Relaxed structures from a DFT study of these cases:
- MoO2Cl2 adsorbed on a full inhibitor layer of aniline (bound by aniline → C6H6N* + H*; 1.4 per nm²) on dried amorphous SiO2, with strained, exposed Si and 1.4 free OH per nm²
- the reaction MoO2Cl2 → MoO2Cl2* (in which the surface's O-Si bond parts) at a full inhibitor layer of aniline (bound by aniline → C6H6N* + H*; 1.4 per nm²) on dried amorphous SiO2, with strained, exposed Si and 1.4 free OH per nm²
- the reaction [C6H5N]H* + MoO2Cl2 → [C6H5N]MoO2Cl* + HCl at a full inhibitor layer of aniline (bound by aniline → C6H6N* + H*; 1.4 per nm²) on dried amorphous SiO2, with strained, exposed Si and 1.4 free OH per nm²
- MoO2Cl2 adsorbed on a full inhibitor layer of aniline (bound by aniline → C6H6N* + H*; 1.4 per nm²), less one molecule per cell, on dried amorphous SiO2, with strained, exposed Si and 1.4 free OH per nm²
- the reaction MoO2Cl2 → MoO2Cl2* (in which the surface's O-Si bond parts) at a full inhibitor layer of aniline (bound by aniline → C6H6N* + H*; 1.4 per nm²), less one molecule per cell, on dried amorphous SiO2, with strained, exposed Si and 1.4 free OH per nm²
- the reaction [C6H5N]H* + MoO2Cl2 → [C6H5N]MoO2Cl* + HCl at a full inhibitor layer of aniline (bound by aniline → C6H6N* + H*; 1.4 per nm²), less one molecule per cell, on dried amorphous SiO2, with strained, exposed Si and 1.4 free OH per nm²

They can include metastable forms and reference structures, such as a clean host or a free molecule. Learned potentials proposed many of the starting structures, and made any amorphous part.

A slab (C12Cl2H22MoN2O60Si29), relaxed in r2SCAN+rVV10 with the first 34 atoms held:
128
Lattice="12.0481 0 0 -0.1842 12.0409 0 0 0 27.5" pbc="T T F"
H 6.495 8.504 6
H 1.397 2.37 6.221
H 5.891 4.253 6.189
H 11.44 11.547 6.235
O 0.269 11.591 6.618
O 0.771 2.226 6.933
O 8.161 3.645 7.092
H 10.633 4.226 7.212
Si 6.606 3.958 7.436
Si 6.571 8.685 7.449
Si 0.771 0.764 7.654
O 7.192 10.182 7.743
H 2.94 4.14 7.884
Si 9.444 3.98 8.027
O 5.941 2.668 8.148
O 7.549 7.546 8.092
O 5.076 8.57 8.086
O 2.237 0.405 8.21
O 6.488 5.182 8.481
O 9.145 0.083 8.704
O 11.695 0.874 8.784
O 9.067 5.368 8.81
O 3.884 10.753 8.875
O 9.703 2.679 8.951
Si 7.654 6.183 8.968
Si 7.948 10.878 9
Si 3.326 0.06 9.347
Si 10.2 1.178 9.301
Si 4.285 9.267 9.312
O 8.806 9.659 9.647
O 2.968 8.441 9.835
O 6.863 11.426 10.101
O 5.329 9.28 10.562
O 2.308 11.819 10.685
Si 3.025 4.294 9.323
O 3.069 5.891 9.435
O 4.48 1.158 9.662
Si 5.367 2.511 9.662
O 4.381 3.734 9.998
O 1.803 3.597 10.13
O 7.34 6.413 10.546
Si 2.864 7.011 10.548
O 6.557 2.649 10.769
O 10.366 1.102 10.904
O 1.403 6.748 11.2
Si 9.178 9.482 11.22
O 10.668 10.013 11.459
O 11.768 3.261 11.589
O 4.123 7.036 11.583
Si 1.338 3.305 11.657
O 9.005 7.968 11.728
Si 7.097 11.512 11.708
O 9.083 3.191 11.778
Si 10.484 2.354 11.932
Si 4.963 8.4 11.92
O 7.983 0.884 11.993
Si 7.64 2.456 11.955
Si 7.673 7.076 11.981
Si 2 0.282 12.135
O 8.143 10.359 12.107
O 1.998 1.916 12.201
O 0.302 11.831 12.329
O 6.401 7.96 12.505
O 1.77 4.57 12.606
Si 1.186 6.101 12.673
O 5.85 11.429 12.741
Si 11.423 10.594 12.76
O 4.018 9.268 12.891
O 7.985 6.037 13.188
O 11.724 6.068 13.258
O 0.249 9.358 13.308
O 2.715 11.583 13.254
O 10.728 1.814 13.436
O 7.123 2.807 13.456
O 1.93 7.19 13.633
O 10.342 11.21 13.817
Si 3.338 10.268 13.976
H 5.478 4.679 14.304
Si 1.125 8.443 14.32
Si 5.874 11.412 14.397
Si 10.256 0.655 14.453
H 7.949 10.589 14.643
O 8.674 0.885 14.694
H 3.058 4.999 14.735
Si 8.364 6.472 14.719
Si 7.399 1.895 14.786
H 0.591 2.507 14.844
Si 11.47 6.273 14.879
H 7.395 8.587 14.896
O 2.262 9.449 14.878
O 7.045 10.429 14.934
O 4.508 10.78 14.95
O 6.152 0.887 14.958
O 8.198 8.052 14.952
O 9.892 6.169 15.102
H 3.02 2.701 15.211
C 5.138 5.246 15.165
O 0.059 7.727 15.314
C 3.784 5.43 15.41
C 1.096 1.816 15.508
C 2.463 1.927 15.724
O 0.22 5.164 15.734
H 7.547 3.948 15.833
N 7.469 5.498 15.862
N 11.009 0.729 15.994
O 7.609 2.916 16.031
H 11.755 4.376 15.968
C 6.068 5.768 16.06
C 0.365 0.824 16.164
O 10.165 3.469 16.197
C 3.353 6.136 16.526
H 10.611 0.048 16.634
C 3.116 1.07 16.6
H 2.292 6.245 16.715
H 4.18 1.167 16.767
H 7.944 5.59 16.762
C 0.84 11.991 17.031
C 5.646 6.493 17.17
C 2.387 0.08 17.251
C 4.288 6.674 17.4
Mo 9.373 2.795 17.542
H 0.275 11.216 17.539
Cl 8.306 0.755 17.908
H 6.381 6.898 17.857
H 2.7 11.438 17.929
O 8.561 4.053 18.309
H 3.965 7.228 18.272
Cl 11.084 2.403 18.966

A slab (C12Cl2H22MoN2O60Si29), relaxed in r2SCAN+rVV10 with the first 34 atoms held:
128
Lattice="12.0481 0 0 -0.1842 12.0409 0 0 0 27.5" pbc="T T F"
H 6.495 8.504 6
H 1.397 2.37 6.221
H 5.891 4.253 6.189
H 11.44 11.547 6.235
O 0.269 11.591 6.618
O 0.771 2.226 6.933
O 8.161 3.645 7.092
H 10.633 4.226 7.212
Si 6.606 3.958 7.436
Si 6.571 8.685 7.449
Si 0.771 0.764 7.654
O 7.192 10.182 7.743
H 2.94 4.14 7.884
Si 9.444 3.98 8.027
O 5.941 2.668 8.148
O 7.549 7.546 8.092
O 5.076 8.57 8.086
O 2.237 0.405 8.21
O 6.488 5.182 8.481
O 9.145 0.083 8.704
O 11.695 0.874 8.784
O 9.067 5.368 8.81
O 3.884 10.753 8.875
O 9.703 2.679 8.951
Si 7.654 6.183 8.968
Si 7.948 10.878 9
Si 3.326 0.06 9.347
Si 10.2 1.178 9.301
Si 4.285 9.267 9.312
O 8.806 9.659 9.647
O 2.968 8.441 9.835
O 6.863 11.426 10.101
O 5.329 9.28 10.562
O 2.308 11.819 10.685
Si 3.028 4.295 9.319
O 3.067 5.893 9.424
O 4.474 1.16 9.661
Si 5.362 2.512 9.66
O 4.386 3.741 9.995
O 1.811 3.589 10.123
O 7.339 6.411 10.545
Si 2.858 7.008 10.541
O 6.543 2.633 10.774
O 10.349 1.106 10.905
O 1.391 6.737 11.179
Si 9.157 9.5 11.234
O 11.765 3.268 11.547
Si 1.335 3.304 11.648
O 4.119 7.027 11.575
O 10.606 10.095 11.552
O 9.057 3.205 11.725
O 9.008 7.974 11.712
Si 7.07 11.51 11.714
Si 10.465 2.387 11.9
Si 4.963 8.388 11.916
O 7.947 0.882 12.042
Si 7.629 2.461 11.957
Si 7.68 7.078 11.974
Si 1.992 0.28 12.125
O 8.099 10.347 12.115
O 1.993 1.915 12.196
O 0.293 11.845 12.343
O 6.401 7.948 12.505
O 1.768 4.571 12.594
Si 1.169 6.096 12.655
O 5.811 11.399 12.732
O 4.006 9.243 12.891
Si 11.373 10.667 12.85
O 8.016 6.04 13.174
O 2.704 11.567 13.242
O 11.709 6.017 13.252
O 10.675 1.909 13.42
O 0.151 9.396 13.396
O 7.137 2.86 13.456
O 1.877 7.222 13.597
Si 3.318 10.242 13.966
O 10.4 11.363 13.968
Si 1.066 8.442 14.332
Si 5.846 11.412 14.389
Si 10.249 0.824 14.538
H 5.377 4.514 14.524
H 1.063 0.679 14.592
Si 8.417 6.477 14.696
O 8.652 0.99 14.797
Si 7.331 1.946 14.797
H 7.639 8.676 14.798
O 6.1 0.908 14.888
H 2.972 4.942 14.943
Si 11.48 6.194 14.879
O 8.395 8.075 14.88
O 2.225 9.444 14.868
O 4.484 10.768 14.942
H 3.36 1.461 15.048
O 7.046 10.476 14.953
H 7.926 10.866 14.984
O 9.903 6.011 15.124
C 5.067 5.281 15.226
O 0.027 7.666 15.318
C 1.266 1.294 15.459
C 3.721 5.529 15.458
C 2.557 1.725 15.726
O 0.304 5.145 15.731
N 7.416 5.606 15.835
H 7.397 4.007 15.872
H 0.09 4.217 15.876
C 6.024 5.988 15.945
N 10.956 1.196 16.037
O 7.346 2.982 16.053
C 0.212 1.618 16.315
C 3.332 6.494 16.379
H 2.279 6.649 16.58
H 7.849 5.738 16.749
H 10.297 1.482 16.752
C 5.643 6.991 16.83
C 2.825 2.482 16.86
C 4.294 7.242 17.045
H 3.83 2.824 17.065
H 6.4 7.549 17.37
C 0.485 2.38 17.458
O 7.433 0.813 17.551
C 1.782 2.802 17.721
H 3.998 8.014 17.745
O 9.251 2.855 17.962
H 11.724 2.636 18.132
Mo 7.67 2.326 18.259
Cl 6.011 3.899 18.509
H 1.976 3.396 18.607
Cl 7.748 1.802 20.458

A slab (C12Cl2H22MoN2O60Si29), relaxed in r2SCAN+rVV10 with the first 34 atoms held:
128
Lattice="12.0481 0 0 -0.1842 12.0409 0 0 0 27.5" pbc="T T F"
H 6.495 8.504 6
H 1.397 2.37 6.221
H 5.891 4.253 6.189
H 11.44 11.547 6.235
O 0.269 11.591 6.618
O 0.771 2.226 6.933
O 8.161 3.645 7.092
H 10.633 4.226 7.212
Si 6.606 3.958 7.436
Si 6.571 8.685 7.449
Si 0.771 0.764 7.654
O 7.192 10.182 7.743
H 2.94 4.14 7.884
Si 9.444 3.98 8.027
O 5.941 2.668 8.148
O 7.549 7.546 8.092
O 5.076 8.57 8.086
O 2.237 0.405 8.21
O 6.488 5.182 8.481
O 9.145 0.083 8.704
O 11.695 0.874 8.784
O 9.067 5.368 8.81
O 3.884 10.753 8.875
O 9.703 2.679 8.951
Si 7.654 6.183 8.968
Si 7.948 10.878 9
Si 3.326 0.06 9.347
Si 10.2 1.178 9.301
Si 4.285 9.267 9.312
O 8.806 9.659 9.647
O 2.968 8.441 9.835
O 6.863 11.426 10.101
O 5.329 9.28 10.562
O 2.308 11.819 10.685
Si 3.026 4.294 9.322
O 3.071 5.892 9.433
O 4.48 1.157 9.662
Si 5.367 2.511 9.662
O 4.382 3.734 9.999
O 1.804 3.598 10.131
O 7.339 6.414 10.546
Si 2.865 7.011 10.547
O 6.557 2.649 10.768
O 10.365 1.102 10.904
O 1.404 6.745 11.196
Si 9.178 9.483 11.22
O 10.667 10.016 11.461
O 11.769 3.26 11.588
O 4.123 7.035 11.583
Si 1.339 3.305 11.658
O 9.005 7.968 11.727
Si 7.096 11.512 11.708
O 9.083 3.191 11.776
Si 10.483 2.355 11.932
Si 4.963 8.4 11.92
O 7.98 0.884 11.995
Si 7.639 2.457 11.955
Si 7.672 7.077 11.98
Si 2.001 0.283 12.135
O 8.142 10.359 12.106
O 1.999 1.917 12.202
O 0.303 11.832 12.331
O 6.401 7.961 12.505
O 1.769 4.571 12.607
Si 1.186 6.102 12.671
O 5.85 11.427 12.742
Si 11.42 10.598 12.763
O 4.017 9.267 12.891
O 7.984 6.036 13.184
O 11.724 6.069 13.255
O 0.242 9.361 13.313
O 2.718 11.585 13.254
O 10.724 1.821 13.438
O 7.122 2.811 13.454
O 1.928 7.194 13.629
O 10.339 11.219 13.817
Si 3.338 10.268 13.976
Si 1.122 8.444 14.319
H 5.442 4.621 14.368
Si 5.873 11.413 14.399
Si 10.252 0.662 14.457
O 8.669 0.891 14.695
Si 8.364 6.474 14.714
H 7.953 10.611 14.667
Si 7.395 1.9 14.786
H 3.03 4.997 14.801
H 0.593 2.524 14.873
Si 11.469 6.269 14.876
O 8.204 8.055 14.944
H 7.406 8.596 14.884
O 2.259 9.451 14.876
O 7.046 10.433 14.938
O 6.147 0.89 14.956
O 4.51 10.776 14.951
O 9.891 6.166 15.099
H 3.025 2.684 15.222
C 5.118 5.241 15.198
O 0.061 7.722 15.315
C 3.769 5.459 15.441
C 1.092 1.82 15.526
C 2.463 1.913 15.735
O 0.217 5.153 15.724
H 7.533 3.964 15.828
N 7.461 5.504 15.856
N 11 0.742 15.996
O 7.596 2.927 16.028
H 11.74 4.383 15.99
C 6.063 5.803 16.051
C 0.355 0.829 16.177
O 10.145 3.509 16.284
C 3.358 6.241 16.514
H 10.589 0.079 16.646
C 3.11 1.042 16.601
H 2.301 6.377 16.705
H 4.176 1.125 16.761
H 7.935 5.599 16.756
C 0.823 11.984 17.035
C 5.662 6.605 17.115
C 2.373 0.058 17.251
C 4.309 6.821 17.344
H 0.252 11.209 17.536
Mo 9.302 2.816 17.588
H 6.409 7.041 17.769
Cl 8.269 0.747 17.898
H 2.682 11.406 17.921
H 4.001 7.439 18.179
O 8.459 4.06 18.345
Cl 10.977 2.401 19.047

A slab (C12H22N2O58Si29), relaxed in r2SCAN+rVV10 with the first 34 atoms held:
123
Lattice="12.0481 0 0 -0.1842 12.0409 0 0 0 27.5" pbc="T T F"
H 6.495 8.504 6
H 1.397 2.37 6.221
H 5.891 4.253 6.189
H 11.44 11.547 6.235
O 0.269 11.591 6.618
O 0.771 2.226 6.933
O 8.161 3.645 7.092
H 10.633 4.226 7.212
Si 6.606 3.958 7.436
Si 6.571 8.685 7.449
Si 0.771 0.764 7.654
O 7.192 10.182 7.743
H 2.94 4.14 7.884
Si 9.444 3.98 8.027
O 5.941 2.668 8.148
O 7.549 7.546 8.092
O 5.076 8.57 8.086
O 2.237 0.405 8.21
O 6.488 5.182 8.481
O 9.145 0.083 8.704
O 11.695 0.874 8.784
O 9.067 5.368 8.81
O 3.884 10.753 8.875
O 9.703 2.679 8.951
Si 7.654 6.183 8.968
Si 7.948 10.878 9
Si 3.326 0.06 9.347
Si 10.2 1.178 9.301
Si 4.285 9.267 9.312
O 8.806 9.659 9.647
O 2.968 8.441 9.835
O 6.863 11.426 10.101
O 5.329 9.28 10.562
O 2.308 11.819 10.685
Si 3.033 4.297 9.316
O 3.083 5.894 9.422
O 4.475 1.158 9.659
Si 5.364 2.508 9.661
O 4.383 3.734 9.998
O 1.803 3.601 10.112
O 7.339 6.408 10.546
Si 2.867 7.008 10.539
O 6.542 2.627 10.776
O 10.362 1.108 10.904
O 1.397 6.733 11.171
Si 9.164 9.494 11.231
O 10.624 10.075 11.536
Si 1.333 3.307 11.634
O 11.762 3.269 11.559
O 4.12 7.031 11.579
O 9.054 3.208 11.726
O 9.012 7.967 11.703
Si 7.082 11.513 11.713
Si 10.457 2.387 11.898
Si 4.967 8.392 11.918
O 7.979 0.878 12.017
Si 7.628 2.451 11.962
Si 7.683 7.076 11.976
Si 1.998 0.277 12.132
O 8.107 10.344 12.113
O 1.993 1.918 12.183
O 0.301 11.84 12.355
O 6.404 7.951 12.502
O 1.765 4.568 12.591
Si 1.175 6.099 12.647
O 5.828 11.43 12.741
Si 11.384 10.649 12.838
O 4.016 9.253 12.892
O 8.009 6.047 13.187
O 11.712 6.031 13.235
O 2.717 11.574 13.247
O 10.66 1.903 13.422
O 0.16 9.382 13.399
O 7.132 2.824 13.457
O 1.892 7.217 13.59
O 10.377 11.334 13.927
Si 3.332 10.253 13.971
Si 1.087 8.436 14.333
H 0.816 2.031 14.353
H 5.506 4.738 14.356
Si 5.857 11.428 14.398
Si 10.236 0.791 14.513
Si 8.417 6.521 14.7
O 8.651 0.942 14.794
Si 7.354 1.957 14.834
H 3.218 2.266 14.836
H 3.076 4.99 14.761
O 8.425 8.129 14.808
H 7.651 8.713 14.791
H 7.949 10.818 14.828
O 6.125 0.903 14.949
Si 11.483 6.202 14.862
O 2.242 9.442 14.867
O 7.056 10.475 14.947
O 4.5 10.768 14.949
O 9.91 6.058 15.113
C 5.142 5.346 15.178
C 1.2 1.747 15.324
O 0.061 7.651 15.328
C 3.781 5.495 15.408
C 2.554 1.884 15.604
H 0.122 4.156 15.6
O 0.273 5.101 15.696
H 7.478 3.918 15.93
N 7.452 5.703 15.882
N 11.003 1.098 16.003
C 6.052 5.95 16.044
O 7.456 2.94 16.085
C 0.321 1.243 16.287
C 3.318 6.252 16.479
H 2.256 6.335 16.662
H 10.43 0.968 16.824
H 7.917 5.816 16.78
C 3.054 1.548 16.854
H 4.11 1.658 17.065
C 5.593 6.731 17.103
C 4.23 6.881 17.318
C 0.827 0.913 17.548
C 2.178 1.068 17.822
H 6.308 7.209 17.764
H 3.882 7.485 18.148
H 0.157 0.522 18.306
H 2.55 0.805 18.805

A slab (C12H22N2O58Si29), relaxed in r2SCAN+rVV10 with the first 34 atoms held:
123
Lattice="12.0481 0 0 -0.1842 12.0409 0 0 0 27.5" pbc="T T F"
H 6.495 8.504 6
H 1.397 2.37 6.221
H 5.891 4.253 6.189
H 11.44 11.547 6.235
O 0.269 11.591 6.618
O 0.771 2.226 6.933
O 8.161 3.645 7.092
H 10.633 4.226 7.212
Si 6.606 3.958 7.436
Si 6.571 8.685 7.449
Si 0.771 0.764 7.654
O 7.192 10.182 7.743
H 2.94 4.14 7.884
Si 9.444 3.98 8.027
O 5.941 2.668 8.148
O 7.549 7.546 8.092
O 5.076 8.57 8.086
O 2.237 0.405 8.21
O 6.488 5.182 8.481
O 9.145 0.083 8.704
O 11.695 0.874 8.784
O 9.067 5.368 8.81
O 3.884 10.753 8.875
O 9.703 2.679 8.951
Si 7.654 6.183 8.968
Si 7.948 10.878 9
Si 3.326 0.06 9.347
Si 10.2 1.178 9.301
Si 4.285 9.267 9.312
O 8.806 9.659 9.647
O 2.968 8.441 9.835
O 6.863 11.426 10.101
O 5.329 9.28 10.562
O 2.308 11.819 10.685
Si 3.03 4.295 9.318
O 3.078 5.892 9.424
O 4.474 1.158 9.66
Si 5.363 2.509 9.66
O 4.381 3.734 9.998
O 1.804 3.595 10.117
O 7.341 6.407 10.547
Si 2.864 7.008 10.539
O 6.543 2.63 10.771
O 10.362 1.111 10.904
O 1.394 6.735 11.17
Si 9.159 9.498 11.234
Si 1.333 3.306 11.641
O 11.763 3.271 11.564
O 4.117 7.031 11.58
O 10.613 10.087 11.551
O 9.053 3.211 11.723
O 9.01 7.971 11.705
Si 7.078 11.517 11.713
Si 10.456 2.391 11.9
Si 4.966 8.391 11.917
O 7.978 0.882 12.01
Si 7.627 2.455 11.958
Si 7.683 7.076 11.978
Si 1.996 0.276 12.13
O 8.098 10.345 12.116
O 1.992 1.915 12.19
O 0.299 11.841 12.357
O 6.402 7.948 12.503
O 1.77 4.57 12.591
Si 1.175 6.099 12.646
O 5.823 11.438 12.74
O 4.016 9.256 12.89
Si 11.381 10.655 12.852
O 8.014 6.048 13.189
O 11.714 6.025 13.238
O 2.713 11.576 13.25
O 10.653 1.904 13.422
O 7.118 2.824 13.449
O 0.155 9.385 13.407
O 1.891 7.218 13.59
Si 3.33 10.252 13.97
O 10.393 11.345 13.957
H 0.877 1.544 14.313
H 5.528 4.766 14.33
Si 1.085 8.435 14.336
Si 5.85 11.433 14.399
Si 10.22 0.803 14.52
H 3.097 5.003 14.727
Si 8.424 6.52 14.703
O 8.628 0.93 14.771
Si 7.341 1.956 14.825
O 8.425 8.128 14.812
H 7.645 8.704 14.796
H 7.941 10.805 14.821
O 6.109 0.909 14.946
H 3.166 2.25 14.863
Si 11.49 6.195 14.865
O 2.24 9.442 14.867
O 7.045 10.474 14.947
O 4.492 10.773 14.949
O 9.916 6.057 15.117
C 5.158 5.356 15.163
C 1.146 1.734 15.341
O 0.062 7.648 15.331
C 3.796 5.496 15.389
H 0.203 4.152 15.573
C 2.435 2.144 15.657
O 0.284 5.103 15.702
H 7.49 3.916 15.924
N 7.463 5.7 15.887
N 10.932 1.165 16.025
C 6.062 5.94 16.048
O 7.465 2.938 16.076
C 0.18 1.575 16.341
C 3.326 6.225 16.475
H 2.261 6.298 16.653
H 10.296 1.191 16.809
H 7.928 5.812 16.784
C 2.785 2.421 16.972
C 5.596 6.693 17.123
H 3.786 2.756 17.211
C 4.231 6.832 17.334
C 0.537 1.859 17.665
H 6.307 7.16 17.797
C 1.824 2.281 17.967
H 3.877 7.414 18.177
H 11.849 1.748 18.453
H 2.077 2.503 18.997

A slab (C12Cl2H22MoN2O60Si29), relaxed in r2SCAN+rVV10 with the first 34 atoms held:
128
Lattice="12.0481 0 0 -0.1842 12.0409 0 0 0 27.5" pbc="T T F"
H 6.495 8.504 6
H 1.397 2.37 6.221
H 5.891 4.253 6.189
H 11.44 11.547 6.235
O 0.269 11.591 6.618
O 0.771 2.226 6.933
O 8.161 3.645 7.092
H 10.633 4.226 7.212
Si 6.606 3.958 7.436
Si 6.571 8.685 7.449
Si 0.771 0.764 7.654
O 7.192 10.182 7.743
H 2.94 4.14 7.884
Si 9.444 3.98 8.027
O 5.941 2.668 8.148
O 7.549 7.546 8.092
O 5.076 8.57 8.086
O 2.237 0.405 8.21
O 6.488 5.182 8.481
O 9.145 0.083 8.704
O 11.695 0.874 8.784
O 9.067 5.368 8.81
O 3.884 10.753 8.875
O 9.703 2.679 8.951
Si 7.654 6.183 8.968
Si 7.948 10.878 9
Si 3.326 0.06 9.347
Si 10.2 1.178 9.301
Si 4.285 9.267 9.312
O 8.806 9.659 9.647
O 2.968 8.441 9.835
O 6.863 11.426 10.101
O 5.329 9.28 10.562
O 2.308 11.819 10.685
Si 2.974 4.287 9.342
O 2.846 5.868 9.573
O 4.462 1.179 9.663
Si 5.352 2.534 9.666
O 4.374 3.777 9.973
O 1.799 3.487 10.126
O 7.302 6.458 10.518
Si 2.811 7.052 10.643
O 6.518 2.654 10.807
O 10.366 1.086 10.895
Si 9.202 9.482 11.221
O 1.414 6.944 11.473
O 10.68 10.022 11.524
O 11.735 3.28 11.573
O 4.144 7.031 11.585
O 9.06 3.187 11.747
Si 1.304 3.305 11.664
O 9.003 7.965 11.729
Si 7.114 11.501 11.706
Si 10.459 2.354 11.903
Si 4.976 8.403 11.913
O 7.971 0.882 12.009
Si 7.623 2.452 11.981
Si 7.648 7.099 11.95
O 8.186 10.374 12.101
Si 2.043 0.276 12.152
O 1.934 1.909 12.243
O 1.761 4.613 12.547
O 6.416 8.001 12.515
O 0.409 11.7 12.454
Si 1.124 6.103 12.843
O 3.989 9.26 12.84
O 5.893 11.354 12.751
Si 11.424 10.544 12.863
O 7.877 5.962 13.067
O 2.9 11.684 13.216
O 11.645 5.821 13.34
O 10.705 1.761 13.369
O 0.095 9.222 13.444
O 7.168 2.795 13.5
H 5.617 4.505 13.922
Si 3.429 10.32 13.926
O 1.678 7.11 14.011
O 10.404 11.224 13.95
H 3.244 3.948 14.251
Si 5.994 11.329 14.407
Si 10.289 0.698 14.499
Si 1.097 8.549 14.519
Si 8.414 5.981 14.59
H 1.294 1.577 14.69
O 9.579 4.853 14.69
Si 11.182 5.06 14.71
H 8.095 10.674 14.71
O 8.721 0.921 14.795
O -0.038 3.693 14.834
C 5.098 4.849 14.806
O 2.29 9.587 14.788
Si 7.408 1.897 14.858
O 7.204 10.38 14.922
O 4.625 10.679 14.935
O 6.211 0.81 14.951
C 3.758 4.538 14.998
O 9.214 7.379 14.97
H 8.678 8.158 15.166
H 11.653 2.956 15.358
H 3.575 1.139 15.515
C 1.438 1.075 15.64
C 5.789 5.548 15.794
N 7.194 5.715 15.754
O 0.273 8.386 15.901
N 11.069 1.061 15.981
O 11.536 5.945 16.046
C 2.723 0.841 16.114
H 7.441 3.791 16.07
C 3.08 4.952 16.137
O 7.499 2.823 16.156
H 2.04 4.685 16.279
C 0.333 0.735 16.417
H 7.538 6.035 16.656
H 10.413 1.086 16.752
C 5.102 5.994 16.925
C 3.756 5.705 17.09
Mo 11.198 7.46 17.071
Cl 9.956 9.4 17.31
C 2.919 0.252 17.355
C 0.53 0.14 17.664
H 3.924 0.072 17.717
H 5.638 6.552 17.687
H 3.241 6.052 17.978
Cl 9.408 6.3 18.072
C 1.632 11.942 18.126
H 11.536 11.907 18.268
O 0.139 7.379 18.398
H 1.771 11.48 19.096

A slab (C12Cl2H22MoN2O60Si29), relaxed in r2SCAN+rVV10 with the first 34 atoms held:
128
Lattice="12.0481 0 0 -0.1842 12.0409 0 0 0 27.5" pbc="T T F"
H 6.495 8.504 6
H 1.397 2.37 6.221
H 5.891 4.253 6.189
H 11.44 11.547 6.235
O 0.269 11.591 6.618
O 0.771 2.226 6.933
O 8.161 3.645 7.092
H 10.633 4.226 7.212
Si 6.606 3.958 7.436
Si 6.571 8.685 7.449
Si 0.771 0.764 7.654
O 7.192 10.182 7.743
H 2.94 4.14 7.884
Si 9.444 3.98 8.027
O 5.941 2.668 8.148
O 7.549 7.546 8.092
O 5.076 8.57 8.086
O 2.237 0.405 8.21
O 6.488 5.182 8.481
O 9.145 0.083 8.704
O 11.695 0.874 8.784
O 9.067 5.368 8.81
O 3.884 10.753 8.875
O 9.703 2.679 8.951
Si 7.654 6.183 8.968
Si 7.948 10.878 9
Si 3.326 0.06 9.347
Si 10.2 1.178 9.301
Si 4.285 9.267 9.312
O 8.806 9.659 9.647
O 2.968 8.441 9.835
O 6.863 11.426 10.101
O 5.329 9.28 10.562
O 2.308 11.819 10.685
Si 2.973 4.287 9.342
O 2.841 5.867 9.576
O 4.461 1.179 9.663
Si 5.351 2.534 9.666
O 4.374 3.778 9.973
O 1.799 3.483 10.124
O 7.302 6.457 10.518
Si 2.811 7.053 10.645
O 6.515 2.652 10.81
O 10.366 1.084 10.894
Si 9.204 9.484 11.22
O 1.415 6.949 11.479
O 10.682 10.025 11.527
O 11.731 3.281 11.567
O 4.145 7.03 11.584
O 9.057 3.188 11.739
Si 1.301 3.304 11.661
O 9.006 7.966 11.726
Si 7.115 11.5 11.707
Si 10.456 2.356 11.897
Si 7.652 7.099 11.949
Si 4.978 8.401 11.912
O 7.971 0.88 12.01
Si 7.622 2.45 11.981
O 8.187 10.373 12.101
Si 2.045 0.276 12.153
O 1.928 1.908 12.242
O 1.756 4.613 12.544
O 6.418 8 12.514
O 0.416 11.691 12.464
Si 1.12 6.103 12.845
O 3.99 9.259 12.839
O 5.895 11.351 12.753
Si 11.422 10.542 12.87
O 7.889 5.965 13.065
O 2.908 11.688 13.213
O 11.641 5.815 13.338
O 10.697 1.765 13.364
O 7.177 2.793 13.502
O 0.078 9.215 13.458
H 5.676 4.558 13.851
Si 3.43 10.321 13.922
O 1.671 7.107 14.017
O 10.406 11.229 13.956
H 3.327 3.897 14.129
Si 5.996 11.328 14.409
Si 10.294 0.705 14.499
Si 1.093 8.548 14.525
Si 8.418 5.993 14.591
H 1.345 1.643 14.743
C 5.135 4.848 14.741
O 9.576 4.858 14.701
Si 11.181 5.056 14.711
O 8.727 0.921 14.81
O -0.049 3.685 14.834
O 2.286 9.59 14.779
H 8.097 10.716 14.775
Si 7.41 1.897 14.861
C 3.807 4.478 14.904
O 7.207 10.384 14.93
O 4.628 10.675 14.933
O 6.214 0.81 14.951
O 9.226 7.386 14.968
H 8.694 8.172 15.147
H 11.634 2.939 15.345
H 3.604 1.117 15.572
C 1.466 1.083 15.663
N 7.183 5.758 15.745
C 5.788 5.533 15.763
O 0.283 8.388 15.917
N 11.089 1.087 15.969
C 3.097 4.827 16.046
O 11.548 5.944 16.041
C 2.739 0.798 16.14
H 7.438 3.789 16.08
O 7.498 2.824 16.16
H 2.066 4.517 16.163
C 0.345 0.716 16.405
H 10.436 1.121 16.744
H 7.507 6.088 16.65
C 5.07 5.915 16.9
C 3.733 5.569 17.034
Mo 11.205 7.45 17.075
C 2.908 0.129 17.344
Cl 9.95 9.38 17.324
C 0.514 0.045 17.616
H 5.574 6.464 17.689
H 3.719 11.947 17.706
H 3.194 5.866 17.927
Cl 9.415 6.276 18.059
C 1.605 11.794 18.079
H 11.507 11.795 18.193
O 0.142 7.362 18.404
H 1.721 11.271 19.02
